Relaxed point defects in BaGeAu2Se4 (C2221)

Each is one defect in a periodic cell, named by the atoms that it adds and removes. Nearby atoms may have rearranged, and its site needn't be the most stable one. Unless it was free, the lattice is the bulk crystal's, which may come from another functional.

One Se vacancy (Au12Ba6Ge6Se23, charge +2), loosely relaxed in r2SCAN+rVV10:
47
Lattice="0 0 11.2019 0 11.3835 0 -10.1621 5.6917 0" pbc="T T T"
Ge -0.046 0.029 0.081
Ge -4.042 5.85 0.143
Se -8.578 7.475 0.168
Se -5.573 9.448 0.164
Se -8.945 15.073 0.159
Se -2.544 3.867 0.427
Au -3.531 12.582 0.712
Au -6.286 6.536 0.872
Au -0.294 6.802 0.936
Se -1.55 11.705 1.937
Se -8.387 11.621 1.994
Ba -10.145 8.885 2.831
Ba -3.314 8.94 2.806
Ba -6.766 14.568 2.773
Se -8.667 5.862 3.549
Se -1.879 5.953 3.548
Se -5.218 11.615 3.596
Au -6.57 6.724 4.465
Au -10.023 12.562 4.644
Au -3.199 12.496 4.682
Se -4.495 3.73 5.369
Ge -3.169 5.72 5.54
Se -7.895 9.407 5.451
Se -1.183 9.424 5.513
Ge -9.926 5.671 5.579
Se -4.614 7.628 5.633
Ge -6.542 11.382 5.581
Se -1.152 1.92 5.772
Se -7.957 13.316 5.755
Au -6.571 4.587 6.403
Au -9.965 10.324 6.455
Au -3.228 10.307 6.592
Se -8.564 5.489 7.534
Se -1.834 5.535 7.52
Se -5.267 11.247 7.597
Ba -3.331 2.577 8.407
Ba -6.756 8.211 8.397
Ba -0.005 8.233 8.437
Se -4.909 5.461 9.092
Se -8.567 10.97 9.309
Se -1.418 11.254 9.31
Au -6.95 4.519 10.131
Au -0.496 4.548 10.427
Au -3.452 10.261 10.358
Se -5.716 13.284 10.958
Se -2.369 7.632 11.059
Ge -7.107 11.323 11.198

One Se vacancy (Au12Ba6Ge6Se23, charge -2), loosely relaxed in r2SCAN+rVV10:
47
Lattice="0 0 11.2019 0 11.3835 0 -10.1621 5.6917 0" pbc="T T T"
Ge -6.983 11.322 0.069
Se -8.913 15.177 0.055
Se -2.305 3.886 0.169
Ge -3.746 5.844 0.171
Se -5.674 9.313 0.218
Au -0.206 6.739 1.029
Au -3.501 12.391 1.045
Au -5.673 6.173 1.548
Se -8.343 11.509 2.032
Se -1.433 11.451 1.981
Ba -0.027 3.065 2.734
Se -7.873 6.222 2.737
Ba -6.803 14.516 2.822
Ba -3.371 8.811 2.924
Se -2.048 5.754 3.595
Se -5.335 11.497 3.606
Au -6.263 6.894 4.412
Au -0.004 6.731 4.549
Au -3.289 12.465 4.521
Ge -9.941 5.734 5.196
Se -7.985 9.362 5.543
Se -4.692 3.742 5.623
Se -1.302 9.426 5.581
Ge -6.669 11.354 5.596
Se -8.129 13.279 5.63
Se -1.344 1.998 5.663
Ge -3.237 5.644 5.672
Se -4.494 7.654 5.903
Au -6.748 4.779 6.494
Au -10.01 10.263 6.6
Au -3.316 10.392 6.615
Se -8.803 5.671 7.436
Se -1.839 5.54 7.627
Se -5.362 11.312 7.597
Ba -3.305 2.556 8.444
Ba -10.131 14.002 8.359
Ba -6.867 8.16 8.458
Se -4.868 5.583 9.214
Se -1.658 11.084 9.228
Se -8.308 11.21 9.272
Au -0.252 4.648 10.2
Au -6.899 4.764 10.274
Au -3.674 10.171 10.276
Se -9.261 7.76 10.846
Ge -0.194 11.422 11.119
Se -2.198 7.706 11.19
Se -5.559 13.267 11.197

One Se vacancy (Au12Ba6Ge6Se23, charge +1, atomic moments summing to 0.8 μB), loosely relaxed in r2SCAN+rVV10:
47
Lattice="0 0 11.2019 0 11.3835 0 -10.1621 5.6917 0" pbc="T T T"
Ge -7.067 11.322 0.004
Ge -0.019 0.034 0.092
Se -5.528 9.453 0.108
Se -8.919 15.075 0.144
Ge -3.994 5.845 0.153
Se -8.527 7.464 0.216
Se -2.5 3.868 0.347
Au -3.553 12.519 0.818
Au -6.231 6.492 0.953
Au -0.271 6.778 0.964
Se -8.362 11.589 1.999
Se -1.533 11.666 1.953
Ba -0.011 3.193 2.816
Ba -3.323 8.945 2.805
Ba -6.753 14.57 2.789
Se -8.699 5.838 3.537
Se -1.937 5.927 3.532
Se -5.261 11.589 3.591
Au -6.57 6.688 4.367
Au -3.207 12.44 4.613
Au -10.048 12.517 4.56
Se -4.501 3.728 5.432
Ge -3.199 5.732 5.549
Se -7.941 9.406 5.494
Ge -9.956 5.674 5.579
Se -4.661 7.631 5.582
Se -1.214 9.427 5.574
Ge -6.589 11.379 5.582
Se -1.195 1.919 5.723
Se -8.014 13.311 5.696
Au -6.566 4.605 6.445
Au -9.991 10.351 6.5
Au -3.246 10.334 6.646
Se -8.571 5.517 7.522
Se -1.857 5.58 7.534
Se -5.3 11.282 7.598
Ba -3.33 2.586 8.433
Ba -6.746 8.214 8.397
Ba -10.149 13.934 8.446
Se -4.906 5.491 9.102
Se -8.51 10.996 9.299
Se -1.375 11.29 9.3
Au -6.952 4.549 10.107
Au -3.441 10.302 10.254
Au -0.45 4.573 10.374
Se -5.688 13.288 11.027
Se -2.336 7.642 11.108

One Ba vacancy (Au12Ba5Ge6Se24, charge -2), relaxed in r2SCAN+rVV10:
47
Lattice="0 0 11.2019 0 11.3835 0 -10.1621 5.6917 0" pbc="T T T"
Se -9.017 7.689 0.007
Se -2.146 3.751 0.105
Se -5.566 9.481 0.124
Ge -6.982 11.431 0.065
Ge -0.173 11.414 0.05
Se -8.925 15.147 0.078
Au -6.958 6.752 0.966
Au -0.19 6.764 0.967
Au -3.535 12.433 1.003
Se -4.92 5.793 1.933
Se -1.537 11.434 1.997
Se -8.348 11.499 2
Ba -3.404 8.796 2.818
Ba -6.833 14.502 2.828
Se -8.672 5.838 3.556
Se -1.846 5.84 3.572
Se -5.273 11.532 3.632
Au -6.625 6.722 4.532
Au -9.965 12.423 4.566
Au -3.2 12.422 4.564
Se -4.546 3.742 5.523
Ge -9.991 5.719 5.537
Ge -3.184 5.727 5.532
Se -1.181 9.413 5.543
Se -7.948 9.394 5.566
Ge -6.59 11.336 5.639
Se -1.211 1.951 5.656
Se -4.66 7.626 5.691
Se -7.984 13.291 5.726
Au -6.597 4.625 6.569
Au -9.998 10.308 6.565
Au -3.206 10.313 6.613
Se -8.648 5.565 7.53
Se -1.863 5.601 7.532
Se -5.226 11.273 7.613
Ba -3.277 2.562 8.378
Ba -10.135 13.941 8.408
Ba -6.821 8.245 8.472
Se -4.88 5.53 9.167
Se -8.258 11.247 9.241
Se -1.478 11.209 9.241
Au -6.944 4.633 10.125
Au -0.157 4.624 10.177
Au -3.562 10.323 10.174
Se -2.233 7.648 11.109
Ge -3.558 5.652 11.165
Se -5.564 13.365 11.156

One Au vacancy (Au11Ba6Ge6Se24, charge -1), relaxed in r2SCAN+rVV10:
47
Lattice="0 0 11.2019 0 11.3835 0 -10.1621 5.6917 0" pbc="T T T"
Ge -6.943 11.372 0.021
Se -2.181 3.794 0.097
Ge -3.654 5.712 0.095
Se -5.591 9.401 0.129
Se -8.922 15.22 0.126
Au -0.174 6.735 0.952
Au -3.549 12.462 0.978
Se -5.073 5.935 1.92
Se -8.303 11.539 1.984
Se -1.524 11.5 1.96
Ba -0.024 3.133 2.738
Ba -3.446 8.797 2.794
Ba -6.719 14.585 2.807
Se -8.643 5.872 3.563
Se -1.875 5.867 3.584
Se -5.275 11.546 3.588
Au -3.211 12.429 4.543
Au -6.592 6.729 4.567
Au -9.975 12.413 4.572
Se -1.162 9.419 5.523
Se -4.564 3.712 5.564
Ge -9.962 5.694 5.556
Ge -3.197 5.683 5.583
Se -7.954 9.406 5.551
Ge -6.582 11.37 5.597
Se -1.221 1.93 5.668
Se -4.614 7.613 5.713
Se -7.986 13.307 5.697
Au -6.603 4.628 6.596
Au -9.986 10.315 6.606
Au -3.205 10.315 6.567
Se -8.656 5.555 7.557
Se -1.862 5.568 7.576
Se -5.233 11.245 7.573
Ba -3.349 2.562 8.444
Ba -6.802 8.217 8.464
Ba -10.137 13.931 8.459
Se -4.88 5.564 9.235
Se -8.244 11.226 9.219
Se -1.533 11.183 9.219
Au -0.134 4.563 10.159
Au -6.947 4.719 10.198
Au -3.584 10.275 10.205
Se -2.221 7.643 11.143
Se -8.991 7.692 11.077
Se -5.594 13.346 11.133
Ge -0.158 0.099 11.182

One Ge vacancy (Au12Ba6Ge5Se24, charge -4), loosely relaxed in r2SCAN+rVV10:
47
Lattice="0 0 11.2019 0 11.3835 0 -10.1621 5.6917 0" pbc="T T T"
Se -5.567 9.462 0.012
Ge -7.024 11.377 0.017
Ge -0.138 11.358 0.022
Se -5.629 13.332 0.017
Se -8.859 15.133 0.093
Se -2.274 3.682 0.214
Au -0.289 6.77 0.946
Au -3.439 12.532 0.912
Au -6.927 6.721 1.041
Se -1.513 11.392 1.985
Se -8.395 11.497 1.977
Se -4.958 5.775 2.088
Ba -3.495 8.68 2.628
Ba -0.218 3.099 2.661
Ba -6.779 14.632 2.856
Se -5.3 11.531 3.55
Se -8.628 5.926 3.648
Se -1.827 5.926 3.57
Au -6.247 6.486 4.311
Au -3.224 12.383 4.502
Au -9.963 12.493 4.616
Se -4.492 3.691 5.448
Se -7.927 9.369 5.468
Ge -9.972 5.681 5.596
Ge -3.162 5.685 5.571
Se -1.253 9.439 5.574
Ge -6.625 11.382 5.573
Se -1.272 1.913 5.679
Se -4.508 7.666 5.747
Se -7.976 13.357 5.754
Au -9.958 10.259 6.538
Au -3.266 10.366 6.648
Au -6.25 4.911 6.838
Se -8.621 5.492 7.53
Se -1.822 5.486 7.57
Se -5.311 11.318 7.587
Ba -6.752 8.163 8.376
Ba -3.48 2.735 8.594
Ba -0.159 8.27 8.567
Se -4.942 5.621 9.067
Se -1.472 11.336 9.226
Se -8.389 11.177 9.253
Au -6.873 4.664 10.165
Au -3.489 10.306 10.185
Au -0.32 4.573 10.251
Se -8.939 7.629 11.144
Se -2.224 7.792 11.051

One Ge vacancy (Au12Ba6Ge5Se24, charge -3, atomic moments summing to 0.7 μB), loosely relaxed in r2SCAN+rVV10:
47
Lattice="0 0 11.2019 0 11.3835 0 -10.1621 5.6917 0" pbc="T T T"
Se -5.558 9.475 0.04
Ge -7.022 11.383 0.014
Ge -0.139 11.368 0.047
Se -2.308 3.728 0.205
Se -8.899 15.125 0.162
Au -0.318 6.763 0.923
Au -3.421 12.575 0.895
Au -6.937 6.738 1.034
Se -1.521 11.418 1.998
Se -8.405 11.521 1.965
Se -4.98 5.806 2.097
Ba -0.218 3.115 2.642
Ba -3.462 8.701 2.621
Ba -6.753 14.595 2.836
Se -5.269 11.555 3.55
Se -8.642 5.885 3.643
Se -1.806 5.928 3.565
Au -6.329 6.524 4.318
Au -3.225 12.428 4.547
Au -9.941 12.501 4.611
Se -4.497 3.745 5.538
Se -7.89 9.381 5.451
Ge -9.983 5.693 5.611
Ge -3.1 5.71 5.585
Se -1.228 9.435 5.608
Ge -6.585 11.39 5.573
Se -1.256 1.936 5.695
Se -4.527 7.633 5.709
Se -7.956 13.357 5.763
Au -9.917 10.271 6.532
Au -3.265 10.341 6.641
Au -6.434 4.848 6.68
Se -1.781 5.492 7.584
Se -8.636 5.575 7.575
Se -5.289 11.316 7.595
Ba -6.714 8.228 8.386
Ba -3.369 2.647 8.59
Ba -0.126 8.251 8.597
Se -5.063 5.468 8.934
Se -8.386 11.157 9.248
Se -1.444 11.297 9.243
Au -6.911 4.619 10.223
Au -0.324 4.564 10.246
Au -3.464 10.281 10.215
Se -2.279 7.737 11.017
Se -8.945 7.633 11.128
Se -5.619 13.328 11.185

One interstitial Se atom (Au12Ba6Ge6Se25, charge -2), relaxed in r2SCAN+rVV10:
49
Lattice="0 0 11.2019 0 11.3835 0 -10.1621 5.6917 0" pbc="T T T"
Ge -3.517 5.722 0.049
Se -8.822 15.1 0.024
Se -5.587 9.419 0.119
Au -6.97 6.825 0.897
Au -0.167 6.753 0.939
Au -3.537 12.521 0.962
Se -1.486 11.353 1.85
Se -8.331 11.474 1.949
Se -4.951 5.959 1.972
Se -3.381 3.013 2.782
Ba -0.213 3.079 2.79
Ba -3.426 8.904 2.803
Ba -6.563 14.47 2.833
Se -8.633 5.817 3.618
Se -1.816 6.014 3.609
Se -5.312 11.425 3.724
Au -6.612 6.767 4.589
Au -9.926 12.513 4.632
Au -3.23 12.484 4.576
Se -1.156 9.417 5.525
Ge -9.961 5.673 5.612
Ge -3.234 5.743 5.555
Se -8.063 9.361 5.621
Se -4.664 3.81 5.701
Se -4.627 7.691 5.68
Ge -6.633 11.283 5.699
Se -1.19 1.909 5.781
Se -7.914 13.315 5.755
Au -3.204 10.424 6.481
Au -10.091 10.316 6.62
Au -6.604 4.762 6.813
Se -1.934 5.645 7.553
Se -8.723 5.583 7.65
Se -5.235 11.141 7.651
Ba -3.346 2.49 8.416
Ba -6.744 8.191 8.449
Ba -10.121 13.893 8.373
Se -8.196 11.219 9.119
Se -4.78 5.567 9.234
Se -1.503 11.102 9.152
Au -0.186 4.735 9.915
Au -6.841 4.635 10.122
Au -3.603 10.438 10.246
Se -5.626 13.283 11.008
Se -9.057 7.64 11.081
Se -2.197 7.712 11.148
Ge -0.143 11.287 11.114
Se -2.053 3.81 11.16
Ge -6.987 11.344 11.173

One interstitial Se atom (Au12Ba6Ge6Se25, charge -1, atomic moments summing to 0.7 μB), relaxed in r2SCAN+rVV10:
49
Lattice="0 0 11.2019 0 11.3835 0 -10.1621 5.6917 0" pbc="T T T"
Ge -3.537 5.718 0.009
Ge -6.969 11.396 0.008
Se -5.537 9.479 0.142
Se -8.853 15.114 0.052
Au -6.953 6.836 0.899
Au -0.174 6.756 0.944
Au -3.513 12.412 0.878
Se -1.473 11.368 1.872
Se -4.943 5.932 1.951
Se -8.331 11.504 1.969
Se -3.426 2.863 2.687
Ba -0.195 3.107 2.791
Ba -3.421 8.863 2.828
Ba -6.651 14.479 2.874
Se -8.641 5.848 3.594
Se -1.843 5.97 3.617
Se -5.32 11.397 3.747
Au -6.615 6.792 4.562
Au -3.237 12.452 4.613
Au -9.954 12.471 4.655
Se -1.156 9.419 5.518
Se -4.628 3.798 5.64
Ge -9.956 5.682 5.594
Ge -3.24 5.757 5.57
Se -4.642 7.693 5.689
Se -8.075 9.354 5.662
Ge -6.641 11.268 5.714
Se -1.19 1.917 5.769
Se -7.943 13.283 5.778
Au -3.193 10.405 6.525
Au -6.606 4.729 6.713
Au -10.099 10.312 6.672
Se -8.688 5.58 7.615
Se -1.948 5.665 7.569
Se -5.232 11.159 7.66
Ba -3.342 2.522 8.369
Ba -10.129 13.913 8.38
Ba -6.742 8.208 8.47
Se -4.825 5.55 9.207
Se -1.481 11.161 9.16
Se -8.165 11.262 9.154
Au -0.147 4.757 9.938
Au -6.873 4.625 10.134
Au -3.559 10.376 10.188
Se -2.05 3.823 11.119
Se -9.032 7.671 11.094
Se -2.207 7.704 11.138
Ge -0.123 11.328 11.127
Se -5.6 13.347 11.066

One interstitial Ba atom (Au12Ba7Ge6Se24, charge +2), loosely relaxed in r2SCAN+rVV10:
49
Lattice="0 0 11.2019 0 11.3835 0 -10.1621 5.6917 0" pbc="T T T"
Se -8.911 15.293 0.028
Se -2.207 3.801 0.094
Au -0.222 6.529 0.739
Au -3.713 12.502 0.901
Au -6.973 6.839 0.986
Se -4.938 5.856 1.918
Se -8.342 11.591 1.933
Se -1.672 11.64 1.93
Ba -4.054 8.854 2.753
Ba -0.131 8.876 2.777
Ba -0.096 3.231 2.855
Ba -6.394 14.561 2.875
Se -8.719 5.909 3.643
Se -1.984 5.951 3.612
Se -5.388 11.597 3.644
Au -6.637 6.739 4.598
Au -3.301 12.455 4.58
Au -10.063 12.202 4.768
Se -8.042 9.447 5.538
Se -4.576 3.764 5.602
Ge -3.266 5.762 5.63
Ge -6.714 11.443 5.634
Se -1.32 1.983 5.702
Ge -10.06 5.762 5.671
Se -4.694 7.674 5.745
Se -1.331 9.504 5.679
Se -8.109 13.387 5.66
Au -6.64 4.645 6.613
Au -3.386 10.42 6.648
Au -10.072 10.204 6.726
Se -8.667 5.599 7.596
Se -1.912 5.633 7.596
Se -5.402 11.361 7.615
Ba -3.431 2.596 8.436
Ba -6.836 8.285 8.387
Ba -0.023 8.299 8.443
Se -4.866 5.636 9.161
Se -8.364 11.257 9.153
Se -1.519 11.316 9.191
Au -0.242 4.516 9.999
Au -6.918 4.787 10.126
Au -3.593 10.396 10.089
Se -5.715 13.438 11.047
Ge -7.033 11.455 11.135
Ge -0.227 0.139 11.172
Ge -3.58 5.762 11.158
Se -2.241 7.744 11.177
Se -9.019 7.777 11.199
Se -5.614 9.523 11.172

One interstitial Au atom (Au13Ba6Ge6Se24, charge +3), loosely relaxed in r2SCAN+rVV10:
49
Lattice="0 0 11.2019 0 11.3835 0 -10.1621 5.6917 0" pbc="T T T"
Ge -6.975 11.481 0.059
Se -8.893 15.079 0.112
Se -2.235 3.855 0.159
Se -5.646 9.496 0.359
Au -7.011 6.816 0.728
Au -0.236 6.898 0.914
Au -3.466 12.364 0.97
Se -5.013 5.99 1.914
Se -1.374 11.457 1.947
Se -8.351 11.754 1.996
Au -2.82 3.068 2.584
Ba -9.615 8.789 2.778
Ba -6.659 14.56 2.847
Ba -3.286 8.76 2.871
Se -2.067 5.484 3.647
Se -8.496 5.825 3.61
Se -5.286 11.528 3.607
Au -10.112 12.107 4.502
Au -3.231 12.549 4.517
Au -6.48 6.712 4.685
Ge -9.966 5.724 5.507
Se -1.177 9.457 5.45
Se -1.166 2.013 5.55
Se -7.851 9.342 5.601
Ge -6.639 11.398 5.584
Se -8.181 13.242 5.56
Se -4.737 3.633 5.738
Ge -3.256 5.517 5.75
Se -4.467 7.566 5.805
Au -3.211 10.476 6.405
Au -9.92 10.193 6.635
Au -6.763 4.616 6.726
Se -5.227 11.328 7.52
Se -1.774 5.455 7.635
Se -8.774 5.707 7.559
Ba -10.029 13.915 8.325
Ba -3.236 2.486 8.429
Ba -6.599 8.251 8.436
Se -4.872 5.45 9.166
Se -1.603 11.046 9.241
Se -8.242 11.178 9.266
Au -6.909 4.539 10.165
Au -0.084 4.613 10.417
Au -3.608 10.268 10.443
Se -9.066 7.629 10.846
Se -2.261 7.728 10.977
Ge -0.15 11.297 11.118
Se -5.496 13.365 11.107
Ge -3.653 5.807 11.165

One interstitial Au atom (Au13Ba6Ge6Se24, charge +1), relaxed in r2SCAN+rVV10:
49
Lattice="0 0 11.2019 0 11.3835 0 -10.1621 5.6917 0" pbc="T T T"
Se -8.833 7.618 0.02
Ge -6.962 11.386 0.05
Se -5.665 13.394 0.028
Se -9.023 15.132 0.044
Se -5.522 9.475 0.162
Au -0.247 6.704 0.88
Au -6.86 6.519 1.044
Au -3.575 12.571 1.041
Se -4.741 5.583 1.895
Se -8.415 11.458 1.949
Se -1.523 11.559 1.966
Ba -0.077 3.17 2.799
Ba -3.392 8.853 2.77
Ba -7.263 14.43 2.828
Au -3.98 3.255 2.891
Se -8.684 5.96 3.54
Se -1.819 5.957 3.604
Se -5.405 11.488 3.606
Au -6.592 6.82 4.45
Au -3.312 12.446 4.488
Au -9.927 12.436 4.661
Se -1.154 9.455 5.448
Se -4.557 3.803 5.516
Ge -10 5.751 5.538
Se -1.31 1.961 5.633
Ge -3.2 5.797 5.566
Se -4.642 7.696 5.637
Se -8.029 9.373 5.628
Ge -6.62 11.303 5.657
Se -7.957 13.274 5.848
Au -6.667 4.695 6.431
Au -3.175 10.38 6.491
Au -10.058 10.302 6.665
Se -8.666 5.606 7.515
Se -1.925 5.632 7.565
Se -5.197 11.202 7.576
Ba -3.375 2.518 8.342
Ba -0.011 8.264 8.37
Ba -6.739 8.227 8.462
Se -4.936 5.416 9.125
Se -8.151 11.291 9.196
Se -1.499 11.272 9.223
Au -0.05 4.603 10.006
Au -6.993 4.549 10.115
Au -3.542 10.45 10.283
Ge -3.505 5.582 11.037
Se -2.281 7.62 11.034
Se -2.029 3.697 11.115
Ge -0.165 11.441 11.198

One interstitial Ge atom (Au12Ba6Ge7Se24, charge +4), relaxed in r2SCAN+rVV10:
49
Lattice="0 0 11.2019 0 11.3835 0 -10.1621 5.6917 0" pbc="T T T"
Ge -3.727 5.68 0.001
Se -9.07 15.119 0.239
Se -2.152 3.842 0.291
Se -5.686 9.578 0.345
Au -7.022 6.785 0.842
Au -0.319 6.752 0.819
Au -3.288 13.007 0.766
Ge -5.077 11.603 1.523
Se -1.546 11.634 1.943
Se -8.424 11.677 1.948
Se -5.015 5.935 1.978
Ba -9.991 8.831 2.797
Ba -2.979 8.592 2.879
Ba -6.884 14.7 2.935
Se -1.871 5.619 3.624
Se -8.607 5.965 3.624
Se -4.984 11.301 3.888
Au -6.522 6.788 4.62
Au -10.012 12.261 4.597
Au -3.068 12.609 4.637
Se -4.626 3.643 5.54
Se -1.066 9.467 5.506
Ge -3.217 5.573 5.597
Ge -9.899 5.75 5.627
Se -7.888 9.325 5.578
Se -4.485 7.585 5.722
Se -8.051 13.264 5.678
Se -1.082 2.049 5.762
Ge -6.692 11.347 5.8
Au -3.166 10.323 6.472
Au -6.629 4.593 6.594
Au -9.959 10.198 6.648
Se -1.857 5.536 7.56
Se -8.621 5.569 7.622
Se -5.143 11.222 7.614
Ba -3.218 2.543 8.337
Ba -6.577 8.093 8.374
Ba -10.149 13.939 8.404
Se -8.476 10.99 8.855
Se -4.971 5.259 9.217
Se -1.619 11.119 9.24
Au -0.241 4.498 10.115
Au -3.688 10.277 10.237
Au -7.057 4.484 10.253
Se -2.354 7.609 10.948
Se -9.038 7.665 10.963
Ge -7.373 11.483 10.998
Ge -0.218 11.396 11.161
Se -5.737 13.58 11.159

One interstitial Ge atom (Au12Ba6Ge7Se24, charge +2), relaxed in r2SCAN+rVV10:
49
Lattice="0 0 11.2019 0 11.3835 0 -10.1621 5.6917 0" pbc="T T T"
Ge -3.573 5.705 0.046
Se -5.535 9.468 0.106
Se -2.139 3.783 0.161
Au -6.965 6.745 0.935
Au -3.514 12.334 0.861
Au -0.136 6.797 0.999
Se -1.47 11.451 1.923
Se -4.969 5.805 1.997
Se -8.245 11.549 1.965
Ba -7.187 14.662 2.709
Ba -3.412 8.762 2.82
Ba -10.039 8.905 2.786
Ge -3.83 2.427 2.916
Se -1.905 5.797 3.589
Se -8.636 6.02 3.629
Se -5.237 11.653 3.622
Au -6.531 6.784 4.613
Au -10.035 12.447 4.553
Au -3.056 12.269 4.713
Se -7.828 9.485 5.473
Se -1.195 9.505 5.475
Se -4.607 3.71 5.607
Ge -3.172 5.64 5.616
Ge -9.932 5.764 5.626
Se -1.149 2.032 5.74
Ge -6.627 11.521 5.653
Se -8.073 13.408 5.672
Se -4.527 7.603 5.77
Au -9.896 10.303 6.538
Au -6.635 4.654 6.604
Au -3.243 10.301 6.588
Se -1.785 5.495 7.557
Se -8.649 5.583 7.615
Se -5.228 11.353 7.574
Ba -0.019 8.22 8.365
Ba -6.735 8.251 8.397
Ba -3.334 2.62 8.467
Se -4.827 5.564 9.223
Se -8.275 11.214 9.191
Se -1.525 11.24 9.165
Au -6.903 4.623 10.104
Au -3.555 10.299 10.129
Au -0.148 4.644 10.218
Se -8.982 7.669 11.071
Ge -0.159 11.398 11.123
Se -5.585 13.366 11.127
Se -2.198 7.66 11.163
Ge -6.95 11.4 11.167
Se -8.945 15.141 11.161

One interstitial Ge atom (Au12Ba6Ge7Se24, charge +1, atomic moments summing to 0.5 μB), loosely relaxed in r2SCAN+rVV10:
49
Lattice="0 0 11.2019 0 11.3835 0 -10.1621 5.6917 0" pbc="T T T"
Ge -3.571 5.759 0.042
Se -8.912 15.128 -0.001
Se -2.164 3.815 0.12
Se -5.523 9.441 0.085
Au -7.006 6.788 0.94
Au -3.552 12.362 0.857
Au -0.131 6.771 1.024
Se -1.511 11.441 1.907
Se -4.985 5.883 1.98
Se -8.257 11.465 1.962
Ba -7.045 14.585 2.725
Ba -0.048 3.143 2.839
Ba -3.448 8.811 2.843
Ge -3.686 2.677 2.851
Se -8.659 5.943 3.628
Se -1.904 5.869 3.591
Se -5.215 11.638 3.614
Au -9.991 12.446 4.523
Au -6.566 6.745 4.608
Au -3.089 12.372 4.672
Se -1.197 9.45 5.52
Se -7.859 9.464 5.464
Se -4.543 3.72 5.601
Ge -9.938 5.697 5.642
Ge -3.174 5.689 5.616
Ge -6.593 11.472 5.598
Se -8.031 13.379 5.665
Se -1.129 1.957 5.843
Se -4.581 7.616 5.758
Au -9.91 10.325 6.527
Au -6.591 4.601 6.601
Au -3.226 10.333 6.601
Se -8.609 5.525 7.61
Se -1.794 5.526 7.555
Se -5.248 11.339 7.562
Ba -6.762 8.25 8.387
Ba 0.001 8.212 8.383
Ba -3.338 2.595 8.461
Se -4.829 5.586 9.225
Se -8.273 11.199 9.198
Se -1.497 11.215 9.183
Au -6.9 4.653 10.122
Au -3.555 10.304 10.116
Au -0.18 4.677 10.181
Se -9.036 7.691 11.101
Ge -0.149 11.373 11.146
Se -5.614 13.35 11.082
Se -2.168 7.695 11.192
Ge -6.947 11.366 11.173

Se in place of one Ba atom (Au12Ba5Ge6Se25, charge +2), loosely relaxed in r2SCAN+rVV10:
48
Lattice="0 0 11.2019 0 11.3835 0 -10.1621 5.6917 0" pbc="T T T"
Se -2.211 3.656 0.134
Se -8.939 7.689 0.215
Ge -0.356 11.428 0.228
Se -9.091 15.192 0.232
Au -0.296 6.521 0.908
Au -6.851 6.631 1.012
Au -3.732 12.491 0.975
Se -8.443 11.262 1.878
Se -4.83 5.705 1.984
Se -1.727 11.623 2.119
Se -8.774 8.848 2.448
Ba -3.501 8.819 2.755
Ba -6.896 14.617 2.833
Se -1.753 5.977 3.615
Se -8.596 6.106 3.643
Se -5.182 11.735 3.605
Au -6.553 6.906 4.777
Au -9.99 12.592 4.836
Au -3.202 12.66 4.813
Se -7.936 9.437 5.211
Se -4.537 3.773 5.354
Se -1.091 9.493 5.382
Ge -3.127 5.719 5.536
Ge -6.541 11.409 5.54
Ge -9.926 5.805 5.621
Se -4.488 7.683 5.844
Se -7.914 13.345 5.895
Se -1.163 2.016 5.984
Au -10.1 10.168 6.159
Au -3.18 10.326 6.406
Au -6.585 4.622 6.453
Se -1.824 5.426 7.508
Se -5.242 11.119 7.52
Se -8.602 5.488 7.588
Ba -6.814 8.207 8.341
Ba -3.548 2.533 8.466
Ba -0.109 8.266 8.487
Se -8.394 11.103 9.132
Se -5.013 5.457 9.207
Se -1.487 11.328 9.318
Au -0.275 4.456 10.078
Au -7.104 4.625 10.222
Au -3.563 10.361 10.17
Ge -3.588 5.58 11.146
Se -2.264 7.578 11.077
Ge -7.01 11.235 11.077
Se -5.826 13.293 11.134
Se -5.556 9.35 11.201

Se in place of one Ba atom (Au12Ba5Ge6Se25, charge +4), loosely relaxed in r2SCAN+rVV10:
48
Lattice="0 0 11.2019 0 11.3835 0 -10.1621 5.6917 0" pbc="T T T"
Ge -7.036 11.26 0.032
Ge -3.607 5.704 0.058
Se -5.445 9.457 0.134
Se -8.991 15.189 0.113
Se -2.18 3.783 0.292
Se -9.035 7.801 0.356
Au -3.551 12.782 0.814
Au -0.176 6.524 1.034
Au -6.877 6.856 1.014
Se -1.594 11.707 1.853
Se -4.943 5.763 2.025
Se -8.373 11.149 2.003
Se -0.021 2.171 2.72
Ba -6.839 14.384 2.762
Ba -3.437 8.688 2.852
Se -1.769 5.687 3.646
Se -8.589 6.142 3.642
Se -5.264 11.498 3.578
Au -3.294 12.565 4.535
Au -9.952 12.377 4.7
Au -6.631 7.103 4.818
Se -1.163 2.1 5.27
Se -1.086 9.439 5.337
Se -4.63 3.746 5.417
Se -7.936 9.474 5.406
Ge -3.141 5.636 5.582
Ge -10.04 5.773 5.599
Ge -6.503 11.376 5.609
Se -7.933 13.302 5.79
Se -4.48 7.646 5.861
Au -6.716 4.689 6.324
Au -3.133 10.322 6.41
Au -9.945 10.312 6.569
Se -8.655 5.632 7.51
Se -1.85 5.471 7.599
Se -5.119 11.211 7.558
Ba -3.486 2.634 8.44
Ba -0.041 8.229 8.41
Ba -6.669 8.315 8.416
Se -4.913 5.551 9.245
Se -8.323 11.133 9.193
Se -1.475 11.344 9.158
Au -0.247 4.561 10.164
Au -6.976 4.686 10.222
Au -3.466 10.434 10.266
Se -5.764 13.312 11.047
Ge -0.124 11.451 11.096
Se -2.149 7.601 11.183
